Relaxed surfaces of Ca2GaAlO5 (Ima2)

Miller indices refer to the conventional cell with roughly a = 14.3 Å, b = 5.5 Å, c = 5.3 Å. A slab's termination, or an adsorbate's site, needn't be the most stable one. Unless it was free, the lattice is the bulk crystal's, which may come from another functional.

A (110) slab (8 Al, 16 Ca, 8 Ga and 40 O atoms), relaxed in r2SCAN with the first 30 atoms held:
72
Lattice="8.1345 0 0 -3.4797 10.0556 0 0 0 25.3848" pbc="T T F"
Ca 6.005 4.959 10.816
Ca 4.265 9.987 10.816
Al 4.829 1.942 11.004
Al 3.089 6.97 11.004
O 6.547 2.162 11.203
O 4.807 7.19 11.203
O 1.167 1.837 11.34
O 0.285 4.347 11.306
O -0.573 6.865 11.34
O -1.455 9.374 11.306
O 3.888 1.242 12.294
Ca 2.438 3.725 12.28
O 2.148 6.27 12.294
Ca 0.698 8.753 12.28
Ga 1.894 0.671 12.692
Ga 0.154 5.699 12.692
Ca -0.421 2.736 13.105
O 6.368 4.916 13.091
Ca -2.16 7.764 13.105
O 4.628 9.943 13.091
O 1.745 2.037 14.044
O 0.005 7.065 14.044
O 0.888 4.555 14.079
O -0.852 9.583 14.079
O 3.71 3.996 14.181
O 1.97 9.023 14.181
Al 5.196 4.884 14.381
Al 3.456 9.912 14.381
Ca 4.146 1.501 14.569
Ca 2.407 6.529 14.569
O 2.404 9.212 7.616
O 4.302 4.265 7.843
Ca 4.542 6.503 8.017
Ga 4.019 9.809 7.986
Ca 5.831 2.673 8.141
O -0.308 1.318 8.729
O -2.929 8.766 8.756
O -0.9 3.959 9.002
O -1.766 6.377 9.001
O -0.116 8.627 9.027
O 1.838 3.121 9.057
Al 1.444 9.299 9.128
Al 3.211 4.151 9.183
Ca 0.369 5.804 9.341
Ca 2.279 0.819 9.416
O 4.636 0.996 9.472
O 2.823 5.892 9.551
Ga 0.183 2.906 10.037
Ga -1.59 7.888 10.041
O 2.38 8.603 10.509
O 4.136 3.549 10.61
O 6.513 1.537 14.844
O 4.709 6.598 14.817
Ga 1.931 3.478 15.332
Ga 0.099 8.516 15.36
O 5.984 4.229 15.856
O 4.3 9.245 15.894
Ca -0.23 5.549 15.973
Ca 1.647 0.676 16.055
Al 6.808 2.653 16.23
Al 5.096 7.651 16.235
O 0.33 3.053 16.327
O -1.326 7.653 16.345
O 3.019 2.417 16.379
O 0.306 10.025 16.38
O 2.322 5.012 16.629
O 1.504 7.628 16.665
Ca 2.234 9.901 17.196
Ca 4.314 3.655 17.414
Ga 2.695 6.557 17.392
O 5.916 2.042 17.577
O 4.366 6.978 17.738

A (010) slab (8 Al, 16 Ca, 8 Ga and 40 O atoms), relaxed in r2SCAN with the first 30 atoms held:
72
Lattice="5.3203 0 0 0 14.3346 0 0 0 26.1737" pbc="T T F"
O 2.758 2.075 11.32
O 2.758 5.092 11.32
Al 2.404 10.751 11.276
Ca 5.258 1.559 11.535
Ca 5.258 5.608 11.535
Ga 2.645 0 11.697
Ga 2.645 7.167 11.697
Ca 5.258 8.726 11.859
Ca 5.258 12.775 11.859
Al 2.404 3.584 12.119
O 2.758 9.242 12.075
O 2.758 12.26 12.075
O 0.644 3.584 12.507
O 1.306 0.204 13.068
O 3.966 0.204 13.105
O 1.306 6.963 13.068
O 3.966 6.963 13.105
O 3.304 3.584 13.667
Al 5.064 3.584 14.055
O 0.097 9.242 14.099
O 0.097 12.26 14.099
Ca 2.597 8.726 14.314
Ca 2.597 12.775 14.314
Ga 5.305 0 14.476
Ga 5.305 7.167 14.476
Ca 2.597 1.559 14.639
Ca 2.597 5.608 14.639
O 0.097 2.075 14.854
O 0.097 5.092 14.854
Al 5.064 10.751 14.898
O 3.58 0.049 7.843
O 1.531 7.096 7.802
O 3.274 3.56 8.222
O 5.189 9.282 8.505
Ca 2.756 8.742 8.642
O 0.173 12.323 8.555
Al 4.88 3.46 8.705
Ca 2.475 12.764 8.779
Ga 0.2 7.464 8.948
Ga 5.037 14.206 8.937
Ca 2.494 1.63 9.002
Ca 2.452 5.44 9.027
O 0.167 1.892 9.068
Al 5.048 10.818 9.311
O 0.289 4.817 9.403
O 3.278 10.794 9.706
O 3.943 7.257 9.98
O 1.322 14.152 10.212
O 1.262 7.473 10.499
O 4.03 14.087 10.492
O 0.641 10.731 10.861
O 3.301 10.731 15.313
O 3.922 7.473 15.675
O 1.369 14.087 15.682
O 3.982 14.152 15.962
O 1.283 7.257 16.193
O 0.618 10.794 16.468
O 2.949 4.817 16.77
Al 2.388 10.818 16.863
O 2.827 1.892 17.106
Ca 5.112 5.44 17.147
Ca 5.154 1.63 17.172
Ga 2.86 7.464 17.225
Ga 2.377 14.206 17.236
Ca 5.135 12.764 17.395
Al 2.22 3.46 17.469
Ca 0.096 8.742 17.531
O 2.833 12.323 17.619
O 2.529 9.282 17.669
O 0.614 3.56 17.952
O 0.919 0.049 18.33
O 4.191 7.096 18.372

A (110) slab (4 Al, 8 Ca, 4 Ga and 20 O atoms), relaxed in r2SCAN with the first 15 atoms held:
36
Lattice="5.3203 0 0 2.6602 7.6873 0 0 0 24.9865" pbc="T T F"
O 3.304 5.058 10.642
Ca 2.597 7.297 10.816
Al 5.064 5.198 11.004
O 5.418 6.894 11.203
O 1.306 1.69 11.306
O 3.966 1.704 11.34
Ca 2.597 3.522 12.28
O 5.418 4.081 12.294
Ga 5.305 2.01 12.692
Ca 2.597 0.497 13.105
O 2.758 7.626 13.091
O 3.966 2.315 14.044
O 1.306 2.329 14.079
O 2.758 4.812 14.181
Al 2.404 6.508 14.381
Ga 7.899 7.532 7.628
O 2.879 5.648 7.925
Ca 5.152 6.336 8.189
O 3.924 0.232 8.899
O 1.225 0.419 8.883
O 2.842 2.823 9.047
Al 2.433 4.49 9.188
Ca 5.214 2.415 9.495
O 5.964 4.65 9.495
Ga 2.629 1.155 10.042
Ca 5.21 4.416 14.62
O 5.946 6.633 14.688
Ga 2.624 2.895 15.353
O 3.306 7.031 15.872
Ca 5.21 1.703 16.153
Al 5.099 7.209 16.191
O 2.773 1.212 16.283
O 6.544 3.614 16.441
O 3.943 3.704 16.474
Ca 2.425 5.277 17.304
O 5.737 6.277 17.494

A (211) slab (8 Al, 16 Ca, 8 Ga and 40 O atoms), relaxed in r2SCAN with the first 27 atoms held:
72
Lattice="7.6942 0 0 -0.1683 8.1328 0 0 0 27.8256" pbc="T T F"
Al 0.041 1.567 11.358
O 0.205 7.988 11.357
O 0.114 5.231 11.678
Al 4.497 1.292 11.872
O 3.961 5.59 11.87
O 3.675 2.762 12.323
Ca 1.934 6.857 12.376
Ca 6.015 6.751 12.574
O 0.374 2.515 12.783
O 5.942 4.335 13.349
O 4.993 0.478 13.388
Ga 0.179 4.505 13.462
Ga 4.026 4.505 13.462
O 2.095 4.694 13.541
Ca 2.102 2.292 14.29
O 7.522 6.419 14.284
O 2.147 8.082 14.375
Ca 6.184 2.186 14.487
O 4.221 6.172 14.744
Al 3.888 7.884 14.745
O 4.13 3.415 15.065
O 0.283 3.774 15.257
Al 0.65 7.608 15.259
O -0.004 0.945 15.71
Ca 5.949 5.04 15.763
Ca 2.336 4.934 15.961
O 4.389 0.698 16.17
O 1.853 3.586 7.62
O 6.614 2.521 7.753
Ca 1.798 5.852 7.84
Ca 5.687 5.424 8.034
O 3.708 1.437 8.203
O 3.896 6.793 8.218
Al 3.361 3.05 8.262
O 0.091 7.372 8.38
Al 0.314 3.161 8.477
Ca 5.785 0.676 8.625
O 7.548 4.75 9.033
Ca 2.098 0.391 9.266
O 4.135 4.184 9.27
O 0.939 2.296 9.962
O 1.994 6.17 10.058
Ga 0.008 6.416 10.067
Ga 3.894 6.498 10.122
O 5.787 6.468 10.171
O 3.618 0.09 10.972
O 5.99 1.728 10.99
Ca 5.776 4.07 10.959
Ca 2.112 4.034 11.134
O 2.271 2.498 16.778
Ga 4.204 2.72 16.833
O 1.148 6.772 16.774
Ga 0.379 2.742 16.93
O 6.129 2.898 16.955
O 3.893 4.671 17.526
Ca 6.111 0.416 17.591
Ca 2.477 0.39 17.835
O 6.244 6.185 17.803
Al 0.273 6.015 18.176
O 0.67 4.304 18.268
O 0.321 1.536 18.479
O 4.334 1.966 18.66
Al 4.732 5.731 18.699
O 4.047 7.343 18.941
Ca 2.758 3.524 19.329
Ca 6.291 3.143 19.366
O 0.706 7.006 19.526
Ga 0.503 0.554 20.038
Ga 4.317 0.681 20.045
O 4.764 4.605 20.004
O 2.41 1.183 20.318
O 6.226 0.945 20.382

A (411) slab (8 Al, 16 Ca, 8 Ga and 40 O atoms), relaxed in r2SCAN with the first 29 atoms held:
72
Lattice="7.6942 0 0 3.5106 10.5099 0 0 0 25.446" pbc="T T F"
O 9.337 8.722 10.753
Al 3.383 8.415 11.039
Ca 5.444 5.395 11.087
O 1.759 2.694 11.195
Ca 1.832 5.231 11.24
Ca 5.613 0.457 11.427
Ga 3.689 2.819 11.357
Ga 7.536 2.819 11.357
Al 7.84 7.988 11.437
O 5.606 2.972 11.493
Ca 2 0.293 11.58
O 7.018 9.234 12.338
O 7.64 1.27 12.523
O 8.335 6.73 12.611
O 3.716 8.852 12.694
O 3.793 1.548 12.821
O 3.339 4.366 12.752
O 7.731 3.984 13.108
O 5.658 5.911 13.374
Ca 1.766 2.584 13.708
Al 7.399 5.604 13.66
O 9.285 10.393 13.816
Ca 5.847 2.42 13.861
Ga 0.01 0.008 13.978
Ga 3.858 0.008 13.978
Ca 5.444 8.156 14.048
O 1.927 0.161 14.114
Al 4.161 5.177 14.058
Ca 9.526 7.992 14.201
O 3.505 7.258 7.669
O 10.059 10.493 7.804
O 7.167 9.266 8.047
O 1.763 0.976 8.133
Ca 9.335 8.532 8.124
O 5.75 5.423 8.387
Al 3.304 0.317 8.541
Ca 5.423 7.936 8.495
O 9.177 5.569 8.561
Al 0.186 0.363 8.776
Ga 3.395 5.861 8.768
Ca 5.596 3.01 8.997
Ca 1.581 3.109 8.959
Ga 7.425 5.74 9.013
O 3.606 4.145 9.614
O 7.361 1.776 9.692
O 4.004 1.307 9.781
O 4.263 9.542 9.897
O 7.525 4.347 10.215
O 6.953 7.151 10.157
O 3.676 6.749 10.495
O 3.414 6.537 14.791
O 7.409 8.827 14.868
O 7.479 1.724 15.204
O 4.643 3.878 15.153
O 7.836 6.064 15.25
O 3.603 9.168 15.544
O 4.073 0.993 15.584
O 2.161 3.017 16.033
Al 3.869 2.611 16.218
Ga 7.496 7.633 16.27
Ga 3.764 7.447 16.513
Ca 5.496 10.264 16.512
Al 8.257 2.479 16.715
O 5.707 7.874 16.668
Ca 6.148 0.47 16.843
Ca 9.403 5.312 16.884
O 9.205 7.755 16.886
O 7.694 3.973 17.378
O 3.762 5.972 17.544
O 0.548 0.981 17.593
O 4.901 2.503 17.58
Ca 5.594 4.573 17.558

A (011) slab (6 Al, 12 Ca, 6 Ga and 30 O atoms), relaxed in r2SCAN with the first 23 atoms held:
54
Lattice="7.6942 0 0 -3.8471 7.1673 0 0 0 26.5503" pbc="T T F"
Ca 6.118 1.559 11.353
O 1.314 3.584 11.416
Ca -1.577 5.608 11.353
O 0.451 0.204 11.506
O 0.451 6.963 11.506
Ca 2.505 1.559 11.578
Ca 2.505 5.608 11.578
O -1.363 3.584 12.536
Al 0.378 3.584 12.956
O 4.012 2.075 13.242
O 4.012 5.092 13.242
Ga 0.515 0 13.422
Ga 4.362 0 13.422
O 6.279 0.204 13.402
O -1.415 6.963 13.402
Al 4.834 3.584 13.539
O 0.71 2.075 13.764
O 0.71 5.092 13.764
Ca 2.439 1.559 15.197
Ca 2.439 5.608 15.197
O 4.466 0.204 15.35
O 5.329 3.584 15.26
O -3.228 6.963 15.35
O 0.558 7.075 7.592
O 5.041 3.74 7.723
O -3.613 7.002 7.65
Ca 2.314 5.664 7.764
Ca -1.64 5.8 7.815
Ca 5.925 1.687 7.864
O 2.279 3.643 8.761
Al 4.015 3.532 9.142
Ga 0.38 0.298 9.462
O -0.155 2.153 9.502
O -0.066 5.102 9.464
Ga 0.336 7.144 9.488
O 2.255 0.132 9.669
Al 0.797 3.606 9.674
O 2.326 6.969 9.684
O 4.395 1.949 9.853
O 4.311 4.831 10.268
Ca -1.151 5.539 15.215
Ca 6.607 1.597 15.289
O 2.74 3.623 16.455
Al 4.492 3.523 16.826
O 0.136 2.6 17.129
Ga 4.263 0.16 17.195
Al 1.201 3.878 17.19
O 0.669 5.472 17.203
O 2.436 0.398 17.346
Ga -3.035 6.68 17.252
O 4.802 1.946 17.597
O -2.634 4.931 17.619
O 2.959 7.123 17.737
Ca 6.66 1.803 18.717
